Relaxed point defects in CuAl21S32 (P-4m2)

Each is one defect in a periodic cell, named by the atoms that it adds and removes. Nearby atoms may have rearranged, and its site needn't be the most stable one. Unless it was free, the lattice is the bulk crystal's, which may come from another functional.

Al in place of one S atom (Al43Cu2S63, charge -1), loosely relaxed in r2SCAN+rVV10:
108
Lattice="7.0134 7.0134 0 -7.0134 7.0134 0 0 0 19.8936" pbc="T T T"
Cu -0.035 7.014 0.022
Cu 6.981 6.99 0.029
S 1.881 3.502 1.14
S -1.864 10.516 1.15
S -1.919 3.502 1.188
S 1.859 10.517 1.159
Al -3.53 5.347 1.313
Al 3.54 5.36 1.294
Al -3.471 8.659 1.296
Al 3.482 8.671 1.312
S -5.167 7.02 1.397
S -1.849 6.983 1.435
S 1.845 6.999 1.395
S 5.164 7.035 1.436
Al -0.001 3.504 2.419
Al -0.011 10.517 2.443
S -3.523 5.319 3.717
S 3.509 5.315 3.704
S -3.505 8.705 3.705
S 3.491 8.701 3.717
S 0.002 1.7 3.755
S 0.002 5.308 3.755
Al -5.28 7.022 3.789
Al -1.744 6.996 3.806
Al 1.734 6.998 3.788
Al 5.269 7.024 3.807
S -0.003 8.693 3.753
S -0.003 12.34 3.754
Al -3.503 10.518 5.125
Al 3.503 10.517 5.131
S -5.336 7.02 6.083
S -1.668 7.007 6.094
S 1.678 7.005 6.082
S 5.345 7.018 6.095
Al 0.007 1.627 6.262
S -1.598 3.506 6.309
S 1.606 3.507 6.308
Al 0.007 5.385 6.262
Al 0.008 8.627 6.257
S -1.589 10.52 6.303
S 1.597 10.519 6.308
Al 0.008 12.411 6.257
S 0.015 1.889 8.626
S 0.014 5.129 8.626
S 0.014 8.885 8.62
S 0.015 12.159 8.621
S -3.506 5.213 8.698
S 3.523 5.214 8.689
S -3.492 8.82 8.69
S 3.508 8.821 8.7
Al -1.911 10.523 8.837
Al 1.927 10.523 8.849
Al -1.925 3.51 8.859
Al 1.942 3.51 8.854
Al -6.982 7.028 9.92
Al 0.03 7.005 9.919
Al -3.519 5.099 11.021
Al 3.547 5.105 11.008
Al -3.469 8.931 11.01
Al 3.497 8.938 11.021
S -1.764 10.523 11.139
S -1.816 3.512 11.168
S 1.843 3.511 11.163
S -5.132 7.027 11.236
S -1.845 6.995 11.188
S 1.882 7.009 11.233
S 5.174 7.045 11.192
S 1.794 10.524 11.16
S 3.6 5.455 13.457
S -3.416 8.583 13.467
S -3.522 5.427 13.555
Al 1.645 6.934 13.641
Al -1.591 6.994 13.56
Al 5.424 7.045 13.566
Al -5.367 7.091 13.646
S 3.493 8.604 13.551
S -0.017 1.727 13.796
S -0.031 5.295 13.776
S 0.053 8.636 13.815
S 0.049 12.408 13.81
Al -3.347 10.529 14.637
Al 3.389 10.52 14.701
Al -0.23 1.882 16.111
Al -0.254 5.116 16.088
S -1.715 7.003 16.124
S 5.301 7.016 16.124
Al 0.017 8.701 16.116
Al 0.011 12.326 16.111
S -1.955 3.496 16.227
S 1.702 6.826 16.161
S -5.32 7.184 16.165
S -1.582 10.513 16.16
S 1.665 10.518 16.187
Al 1.856 3.546 16.254
Al -3.505 7.026 17.49
Al 3.511 6.994 17.49
S 0.01 8.853 18.519
S 0.011 12.177 18.519
S -0.141 1.83 18.558
S -0.135 5.167 18.552
Al -1.684 10.517 18.563
Al 1.651 10.515 18.601
Al -1.739 3.506 18.667
Al 1.565 3.485 18.665
S -3.563 5.138 18.787
S 3.618 5.21 18.842
S -3.403 8.811 18.842
S 3.45 8.883 18.787

Al in place of one S atom (Al43Cu2S63, charge -3), loosely relaxed in r2SCAN+rVV10:
108
Lattice="7.0134 7.0134 0 -7.0134 7.0134 0 0 0 19.8936" pbc="T T T"
S -1.936 3.522 1.102
S 1.74 3.646 1.105
S 1.742 10.385 1.105
S -1.936 10.505 1.103
Al 3.447 5.329 1.304
Al -5.336 7.017 1.276
S 5.095 7.013 1.345
Al 3.449 8.699 1.304
Al -3.412 5.453 1.378
S 1.856 7.015 1.392
Al -3.406 8.573 1.379
S -1.635 7.013 1.481
Al -0.071 3.566 2.424
Al -0.069 10.462 2.424
S 3.523 5.335 3.725
Al 5.332 7.014 3.744
S 3.522 8.692 3.725
S -0.063 1.785 3.767
S -3.369 5.261 3.826
S 0.059 5.329 3.835
Al -5.134 7.012 3.79
Al 1.778 7.014 3.821
S 0.059 8.698 3.834
S -3.368 8.766 3.826
S -0.063 12.243 3.768
Al -1.676 7.014 3.873
Al -3.419 3.475 5.166
Al -3.418 10.552 5.165
S -5.329 7.014 6.089
S 1.733 7.014 6.145
S 5.37 7.014 6.072
Al 0.023 1.627 6.22
S -1.61 7.014 6.18
Al 0.023 12.401 6.221
Al 0.061 5.397 6.293
Al 0.061 8.631 6.293
S -1.545 3.488 6.417
S 1.659 3.512 6.361
S -1.545 10.539 6.417
S 1.658 10.516 6.361
S 0.038 1.859 8.653
S 0.041 5.14 8.684
S -3.469 5.212 8.739
S 3.535 5.216 8.742
S -3.469 8.815 8.739
S 3.535 8.812 8.742
S 0.041 8.888 8.684
S 0.038 12.169 8.654
Al 1.953 3.5 8.849
Al 1.954 10.528 8.849
Al -1.882 3.497 8.866
Al -1.882 10.531 8.866
Al -6.991 7.014 9.948
Al 0.022 7.014 9.96
Al -3.491 5.089 11.041
Al 3.519 5.086 11.044
Al -3.491 8.939 11.041
Al 3.52 8.942 11.044
S -1.787 3.506 11.191
S 1.82 3.502 11.176
S -1.787 10.522 11.191
S 1.82 10.527 11.176
S -5.128 7.014 11.257
S -1.863 7.014 11.259
S 1.888 7.014 11.261
S 5.151 7.014 11.254
S -3.523 5.416 13.563
S 3.493 5.409 13.56
Al -5.411 7.014 13.632
Al -1.624 7.014 13.635
Al 1.614 7.014 13.633
Al 5.383 7.014 13.629
S -3.522 8.613 13.563
S 3.493 8.619 13.56
S -0.016 1.673 13.777
S -0.006 5.342 13.778
S -0.006 8.686 13.778
S -0.016 12.355 13.777
Al 3.465 3.502 14.763
Al 3.465 10.527 14.763
Al -0.036 1.755 16.083
S -1.718 3.5 16.12
Al -0.024 5.273 16.082
S -5.373 7.014 16.113
S -1.706 7.014 16.098
S 1.679 7.014 16.116
S 5.286 7.014 16.11
Al -0.024 8.755 16.082
S -1.718 10.529 16.12
Al -0.036 12.274 16.083
S 1.655 3.518 16.163
S 1.654 10.511 16.163
Al -3.539 7.014 17.431
Al 3.488 7.014 17.474
S -0.089 1.877 18.451
Al -1.733 3.547 18.547
S -0.031 5.176 18.455
S -0.031 8.853 18.455
Al -1.733 10.482 18.548
S -0.088 12.152 18.451
Al 1.619 3.487 18.632
S -3.527 5.109 18.6
S -3.527 8.92 18.599
Al 1.619 10.541 18.631
S 3.462 5.133 18.726
S 3.462 8.895 18.726
Cu 6.851 7.014 19.769
Cu 0.072 7.015 19.858

Al in place of one S atom (Al43Cu2S63, charge +2, atomic moments summing to 0.4 μB), loosely relaxed in r2SCAN+rVV10:
108
Lattice="7.0134 7.0134 0 -7.0134 7.0134 0 0 0 19.8936" pbc="T T T"
Cu -6.986 6.986 0.047
Cu 0.029 7.019 0.049
S -1.861 10.509 1.135
S 1.898 10.509 1.146
S -1.857 3.496 1.154
S 1.898 3.495 1.153
Al -3.489 5.336 1.328
Al 3.534 5.331 1.323
Al -3.48 8.673 1.323
Al 3.524 8.669 1.328
S -5.133 7.003 1.395
S -1.835 7.001 1.386
S 1.882 7 1.395
S 5.178 7.004 1.386
Al 0.014 10.509 2.441
Al 0.021 3.495 2.457
S -3.481 5.31 3.72
S 3.531 5.31 3.714
S -3.483 8.693 3.714
S 3.53 8.695 3.72
S 0.022 1.671 3.759
S 0.021 5.319 3.759
Al -5.251 6.993 3.812
Al -1.717 7.009 3.81
Al 1.763 7.008 3.813
Al 5.295 6.997 3.81
S 0.021 8.696 3.761
S 0.019 12.323 3.761
Al -3.458 10.509 5.135
Al -3.488 3.496 5.154
S -5.322 7.003 6.11
S -1.666 7.014 6.11
S 1.691 7 6.111
S 5.347 6.991 6.11
Al 0.001 1.589 6.264
S -1.571 3.495 6.339
S 1.619 3.495 6.302
Al 0 5.401 6.264
Al 0.02 8.622 6.28
Al 0.02 12.395 6.28
S -1.579 10.509 6.362
S 1.62 10.509 6.353
S 0.027 1.867 8.661
Al 1.921 3.495 8.694
S 0.027 5.124 8.662
S 0.019 8.879 8.677
S 0.017 12.139 8.677
S -3.469 5.202 8.754
S 3.502 5.187 8.776
S -3.512 8.816 8.776
S 3.544 8.804 8.753
Al -1.887 3.495 8.865
Al -1.895 10.508 8.905
Al 1.951 10.51 8.881
Al -6.97 6.995 9.956
Al 0.044 7.009 9.957
Al -3.48 5.072 11.049
Al 3.534 8.932 11.048
Al 3.584 5.142 11.078
Al -3.428 8.861 11.078
S -1.751 3.496 11.223
S 1.822 3.494 11.188
S -1.807 10.509 11.245
S 1.841 10.508 11.218
S -5.116 7.014 11.306
S -1.843 6.989 11.287
S 1.897 6.991 11.307
S 5.17 7.015 11.286
Al 0.981 3.494 13.223
S -3.459 5.378 13.616
Al 5.293 6.882 13.646
Al -1.718 7.12 13.647
S 3.554 8.626 13.616
S 3.467 5.391 13.654
Al -5.291 6.927 13.68
Al 1.722 7.078 13.681
S -3.545 8.613 13.655
S 0.009 8.657 13.845
S 0.009 12.363 13.844
S -0.003 1.604 13.901
S -0.001 5.384 13.9
Al -3.492 3.496 14.83
Al 3.014 3.496 15.068
Al -0.05 8.785 16.143
Al -0.047 12.233 16.142
S -1.603 3.496 16.227
S -5.329 7.024 16.179
S -1.702 7.003 16.165
S 1.686 6.983 16.18
S 5.312 7 16.164
S -1.754 10.51 16.218
S 1.703 10.508 16.221
Al -0.043 1.651 16.252
Al -0.04 5.34 16.25
Al -3.517 7.003 17.51
Al 3.497 7.001 17.511
S 0.014 8.849 18.531
S 0.014 12.169 18.53
S 0.052 1.855 18.553
Al 1.716 3.496 18.642
S 0.052 5.137 18.553
Al -1.647 10.509 18.584
Al 1.676 10.509 18.632
Al -1.652 3.496 18.652
S -3.481 5.119 18.767
S 3.514 5.115 18.756
S -3.5 8.89 18.756
S 3.532 8.885 18.767

Al in place of one S atom (Al43Cu2S63, charge +4, atomic moments summing to 0.4 μB), loosely relaxed in r2SCAN+rVV10:
108
Lattice="7.0134 7.0134 0 -7.0134 7.0134 0 0 0 19.8936" pbc="T T T"
Cu 0.019 7.044 0.017
Cu 0.019 13.997 0.017
S -1.875 3.507 1.145
S 1.906 3.507 1.136
S -1.861 10.52 1.114
S 1.897 10.52 1.115
Al -3.498 5.353 1.285
Al 3.527 5.353 1.278
Al -3.486 8.674 1.279
Al 3.515 8.675 1.285
S -5.142 7.012 1.362
S -1.841 7.013 1.356
S 1.871 7.016 1.362
S 5.172 7.014 1.356
Al 0.02 3.507 2.408
Al 0.018 10.52 2.398
S 0.015 1.675 3.716
S -3.492 5.326 3.686
S 0.015 5.339 3.716
S 3.53 5.332 3.675
S -3.484 8.696 3.675
S 0.014 8.71 3.736
S 3.521 8.701 3.686
S 0.014 12.33 3.736
Al -5.254 6.999 3.761
Al -1.727 7.021 3.757
Al 1.759 7.028 3.761
Al 5.286 7.006 3.757
Al -3.435 10.52 5.036
Al 3.493 10.52 5.073
S -5.319 7.013 6.077
S -1.672 7.025 6.079
S 1.695 7.014 6.077
S 5.341 7.002 6.079
Al 0.002 1.577 6.158
S 1.615 3.507 6.175
Al 0.002 5.437 6.158
Al 0.019 8.628 6.201
Al 0.019 12.412 6.201
S -1.574 3.507 6.25
S -1.594 10.52 6.334
S 1.615 10.52 6.326
Al 1.918 3.507 8.44
S 0.039 1.923 8.614
Al -1.905 3.507 8.602
S 0.039 5.091 8.614
S 0 8.889 8.634
S 0 12.152 8.634
S -3.466 5.214 8.714
S 3.447 5.189 8.749
S -3.566 8.839 8.749
S 3.547 8.813 8.715
Al -1.897 10.521 8.79
Al 1.931 10.52 8.798
Al -6.943 7.029 9.852
Al 0.07 6.998 9.852
Al -3.561 5.128 11
Al 3.764 5.349 10.985
Al -3.249 8.678 10.985
Al 3.453 8.9 11
S -1.771 3.507 11.107
S 1.904 6.935 11.238
S -5.109 7.092 11.239
S -1.922 10.521 11.176
S 1.817 10.52 11.158
S -1.769 6.933 11.253
S 5.245 7.094 11.253
Al -1.087 3.507 13.197
S -3.477 5.418 13.541
S 3.478 5.375 13.503
S 3.537 8.609 13.541
S -3.535 8.653 13.503
Al -5.303 6.948 13.639
Al 1.71 7.08 13.639
Al 5.349 6.938 13.691
Al -1.664 7.09 13.691
S 0.007 1.655 13.829
S 0.007 5.36 13.829
S 0.022 8.661 13.778
S 0.022 12.38 13.778
Al -3.445 3.507 14.793
Al -3.478 10.521 14.802
S -5.306 7.032 16.101
S -1.673 7.016 16.122
S 1.708 6.996 16.101
S 5.341 7.012 16.122
Al 0.035 8.765 16.109
Al 0.035 12.276 16.11
Al 0.018 1.732 16.234
S -1.657 3.507 16.24
S 1.695 3.507 16.184
Al 0.018 5.283 16.234
S -1.66 10.52 16.163
S 1.727 10.521 16.159
Al -3.496 7.015 17.481
Al 3.517 7.012 17.481
S 0.023 8.864 18.485
S 0.023 12.177 18.485
S 0.028 1.847 18.557
Al 1.698 3.507 18.634
S 0.028 5.167 18.557
Al -1.639 10.52 18.607
Al 1.687 10.52 18.601
Al -1.643 3.507 18.669
S -3.49 5.135 18.733
S 3.527 5.13 18.73
S -3.486 8.897 18.73
S 3.523 8.893 18.733

Al in place of one S atom (Al43Cu2S63, charge -2, atomic moments summing to 0.4 μB), loosely relaxed in r2SCAN+rVV10:
108
Lattice="7.0134 7.0134 0 -7.0134 7.0134 0 0 0 19.8936" pbc="T T T"
S -1.911 3.525 1.114
S 1.803 3.568 1.12
S -1.912 10.498 1.105
S 1.814 10.503 1.135
Al 3.449 5.334 1.305
S 5.089 7.011 1.348
Al -5.403 7.067 1.328
Al -3.354 8.543 1.305
Al 3.46 8.703 1.308
Al -3.373 5.47 1.366
S -1.618 6.992 1.443
S 1.842 7.027 1.382
Al -0.036 3.538 2.431
Al -0.044 10.485 2.43
S 3.511 5.326 3.714
S 3.514 8.686 3.718
S -0.064 1.762 3.77
S -3.384 5.255 3.781
S 0.047 5.324 3.808
Al -5.169 6.956 3.822
Al 1.765 7.008 3.815
Al 5.313 7.01 3.756
S -3.404 8.731 3.759
S 0.049 8.697 3.804
S -0.086 12.24 3.79
Al -1.686 7.015 3.861
Al -3.439 10.519 5.136
Al -3.435 3.466 5.158
S -5.338 6.999 6.099
S 1.719 7.009 6.128
S 5.354 7.012 6.076
Al 0.013 1.621 6.235
S -1.623 7.009 6.157
Al -0.001 12.392 6.246
S 1.646 3.498 6.341
Al 0.051 5.389 6.285
Al 0.049 8.628 6.288
S 1.644 10.513 6.347
S -1.557 3.493 6.4
S -1.566 10.516 6.397
S 0.028 1.86 8.648
S 0.033 5.135 8.669
S -3.479 5.212 8.73
S 3.528 5.209 8.729
S -3.481 8.807 8.732
S 3.529 8.81 8.731
S 0.032 8.884 8.671
S 0.024 12.156 8.652
Al -1.893 3.499 8.866
Al 1.948 3.497 8.852
Al -1.897 10.519 8.866
Al 1.949 10.523 8.853
Al -6.999 7.011 9.946
Al 0.017 7.01 9.955
Al -3.495 5.089 11.036
Al 3.515 5.084 11.035
Al -3.497 8.937 11.036
Al 3.516 8.942 11.036
S -1.791 3.506 11.189
S 1.813 3.502 11.177
S -1.793 10.518 11.19
S 1.815 10.524 11.178
S -5.135 7.013 11.256
S -1.865 7.013 11.257
S 1.885 7.013 11.257
S 5.145 7.013 11.252
S -3.52 5.422 13.567
S 3.495 5.415 13.566
Al -5.409 7.019 13.628
Al -1.622 7.018 13.632
Al 1.614 7.017 13.626
Al 5.383 7.017 13.625
S -3.52 8.612 13.568
S 3.495 8.619 13.566
S -0.016 1.681 13.789
S -0.004 5.344 13.788
S -0.002 8.692 13.789
S -0.012 12.358 13.787
Al 3.473 3.505 14.757
Al 3.471 10.53 14.754
Al -0.036 1.759 16.086
S -1.724 3.521 16.142
Al -0.013 5.279 16.086
S -5.359 7.019 16.127
S -1.7 7.02 16.118
S 1.682 7.022 16.13
S 5.29 7.021 16.121
Al -0.011 8.762 16.088
S -1.711 10.527 16.133
Al -0.031 12.284 16.084
S 1.665 3.516 16.174
S 1.671 10.528 16.179
Al -3.53 7.023 17.442
Al 3.493 7.022 17.479
S -0.077 1.877 18.454
S -0.018 5.168 18.466
S -0.015 8.877 18.472
Al -1.717 10.507 18.549
S -0.071 12.169 18.457
Al -1.721 3.542 18.56
Al 1.633 3.487 18.627
S -3.505 8.919 18.645
Al 1.636 10.559 18.632
S 3.47 5.137 18.738
S -3.515 5.152 18.699
S 3.468 8.909 18.742
Cu 0.086 7.017 19.814
Cu 6.843 7.022 19.769

Al in place of one Cu atom (Al43CuS64, charge +2), loosely relaxed in r2SCAN+rVV10:
108
Lattice="7.0134 7.0134 0 -7.0134 7.0134 0 0 0 19.8936" pbc="T T T"
Al 0 -0.001 0.003
Cu 0.001 7.013 0.012
S -1.871 3.495 1.132
S 1.872 3.495 1.133
S -1.871 10.531 1.133
S 1.872 10.531 1.133
Al -3.473 5.303 1.295
Al 3.473 5.304 1.295
S -5.178 7.013 1.331
S 5.179 7.013 1.33
Al -3.472 8.722 1.295
Al 3.474 8.722 1.294
S -1.881 7.013 1.36
S 1.881 7.013 1.36
Al 0 3.514 2.46
Al 0 10.513 2.46
S 0 1.667 3.727
S -3.529 5.334 3.673
S 0 5.337 3.723
S 3.529 5.334 3.673
S -3.529 8.692 3.673
S 0 8.69 3.723
S 3.529 8.693 3.673
S 0 12.36 3.727
Al -1.742 7.013 3.796
Al 1.742 7.014 3.796
Al -5.279 7.013 3.88
Al 5.279 7.014 3.881
Al -3.507 3.506 5.14
Al 3.507 3.506 5.139
S -5.339 7.013 6.135
S -1.679 7.013 6.077
S 1.679 7.013 6.077
S 5.339 7.013 6.135
Al 0 1.626 6.314
S -1.59 3.508 6.286
S 1.59 3.508 6.286
Al 0 5.398 6.286
Al 0 8.629 6.287
S -1.59 10.518 6.286
S 1.59 10.518 6.286
Al 0 12.4 6.314
S 0 5.136 8.641
S 0 8.891 8.641
S 0 1.888 8.657
S -3.507 5.208 8.701
S 3.507 5.208 8.701
S -3.507 8.819 8.701
S 3.507 8.819 8.7
S 0 12.139 8.657
Al -1.928 3.51 8.877
Al 1.928 3.509 8.877
Al -1.928 10.517 8.877
Al 1.928 10.518 8.877
Al 0.001 0 9.947
Al 0 7.013 9.946
Al -3.504 5.085 11.014
Al 3.504 5.085 11.014
Al -3.504 8.942 11.014
Al 3.504 8.942 11.014
S -1.806 3.507 11.189
S 1.806 3.507 11.19
S -5.123 7.014 11.235
S 5.124 7.014 11.234
S -1.806 10.52 11.19
S 1.806 10.52 11.19
S -1.878 7.013 11.251
S 1.879 7.014 11.25
S -3.504 5.421 13.604
S 3.505 5.421 13.604
Al -5.386 7.014 13.578
Al -1.614 7.013 13.603
Al 1.615 7.013 13.603
Al 5.388 7.014 13.575
S -3.504 8.605 13.604
S 3.505 8.605 13.604
S 0 1.674 13.755
S 0.001 5.333 13.813
S 0.001 8.693 13.813
S 0.001 12.352 13.754
Al -3.506 3.506 14.753
Al 3.507 3.507 14.752
Al 0 1.732 16.01
Al -0.001 12.293 16.008
Al 0.002 5.271 16.094
Al 0 8.755 16.094
S -1.678 3.482 16.216
S 1.679 3.481 16.216
S -5.346 7.013 16.163
S -1.674 7.013 16.17
S 1.676 7.013 16.17
S 5.346 7.013 16.163
S -1.678 10.545 16.217
S 1.678 10.545 16.216
Al -3.498 7.013 17.432
Al 3.499 7.013 17.432
S 0 5.134 18.528
S 0 8.892 18.528
S 0 1.829 18.56
Al -1.708 3.541 18.594
Al 1.708 3.539 18.595
Al -1.708 10.487 18.595
Al 1.708 10.486 18.595
S 0.001 12.196 18.56
S -3.518 5.141 18.757
S 3.518 5.141 18.757
S -3.518 8.885 18.757
S 3.518 8.885 18.757

Al in place of one Cu atom (Al43CuS64, charge +1, atomic moments summing to 0.3 μB), loosely relaxed in r2SCAN+rVV10:
108
Lattice="7.0134 7.0134 0 -7.0134 7.0134 0 0 0 19.8936" pbc="T T T"
Cu 0.018 7.013 0.014
S -1.874 3.499 1.144
S 1.872 3.502 1.144
S -1.874 10.527 1.144
S 1.872 10.524 1.144
Al -3.474 5.305 1.286
Al 3.485 5.307 1.28
S -5.17 7.013 1.333
S 5.198 7.013 1.309
Al -3.474 8.722 1.286
Al 3.486 8.719 1.28
S -1.877 7.013 1.35
S 1.895 7.013 1.351
Al -0.012 3.515 2.454
Al -0.012 10.511 2.454
S 0.006 1.667 3.722
S -3.52 5.332 3.674
S 0.008 5.342 3.72
S 3.537 5.338 3.67
S -3.52 8.694 3.674
S 0.008 8.684 3.72
S 3.537 8.688 3.67
S 0.006 12.359 3.722
Al -1.737 7.013 3.781
Al 1.752 7.013 3.786
Al -5.267 7.013 3.871
Al 5.287 7.013 3.858
Al -3.495 3.503 5.113
Al -3.495 10.523 5.113
S -5.335 7.013 6.134
S -1.675 7.013 6.071
S 1.685 7.013 6.078
S 5.344 7.013 6.122
Al 0.005 1.626 6.29
S -1.587 3.509 6.287
S 1.601 3.51 6.281
Al 0.005 5.399 6.268
Al 0.005 8.627 6.268
S -1.587 10.518 6.287
S 1.601 10.517 6.281
Al 0.005 12.4 6.29
S 0.001 1.884 8.647
S 0.001 5.137 8.634
S 0.001 8.889 8.634
S 0.001 12.142 8.647
S -3.506 5.209 8.704
S 3.507 5.209 8.704
S -3.506 8.818 8.704
S 3.507 8.818 8.704
Al -1.926 3.509 8.869
Al 1.929 3.509 8.869
Al -1.926 10.518 8.87
Al 1.928 10.517 8.869
Al 0 0 9.944
Al -0.001 7.013 9.943
Al -3.504 5.086 11.02
Al 3.504 5.086 11.02
Al -3.504 8.94 11.02
Al 3.504 8.94 11.02
S -1.805 3.507 11.185
S 1.805 3.507 11.184
S -5.129 7.013 11.242
S 5.127 7.013 11.242
S -1.805 10.52 11.185
S 1.805 10.52 11.184
S -1.876 7.013 11.256
S 1.873 7.013 11.254
S -3.51 5.418 13.602
S 3.5 5.418 13.602
Al -5.395 7.013 13.597
Al -1.623 7.013 13.625
Al 1.608 7.013 13.619
Al 5.381 7.013 13.6
S -3.51 8.609 13.603
S 3.5 8.609 13.602
S -0.009 1.674 13.766
S -0.009 5.335 13.82
S -0.009 8.691 13.82
S -0.009 12.352 13.766
Al -3.506 3.507 14.771
Al 3.507 3.507 14.771
Al -0.01 1.732 16.03
Al -0.01 12.295 16.03
Al -0.011 5.278 16.111
Al -0.011 8.749 16.111
S -1.683 3.486 16.216
S 1.672 3.487 16.217
S -5.355 7.013 16.155
S -1.699 7.013 16.184
S 1.669 7.013 16.158
S 5.328 7.013 16.176
S -1.683 10.54 16.216
S 1.672 10.54 16.217
Al -3.534 7.013 17.468
Al 3.473 7.013 17.46
S 0.005 5.142 18.538
S 0.005 8.884 18.538
S -0.002 1.845 18.567
Al -1.711 3.549 18.606
Al 1.709 3.545 18.605
Al -1.711 10.478 18.606
Al 1.709 10.481 18.605
S -0.002 12.181 18.567
S 3.517 5.137 18.748
S 3.517 8.889 18.748
S -3.523 5.132 18.753
S -3.523 8.894 18.753
Al -6.972 7.013 19.875
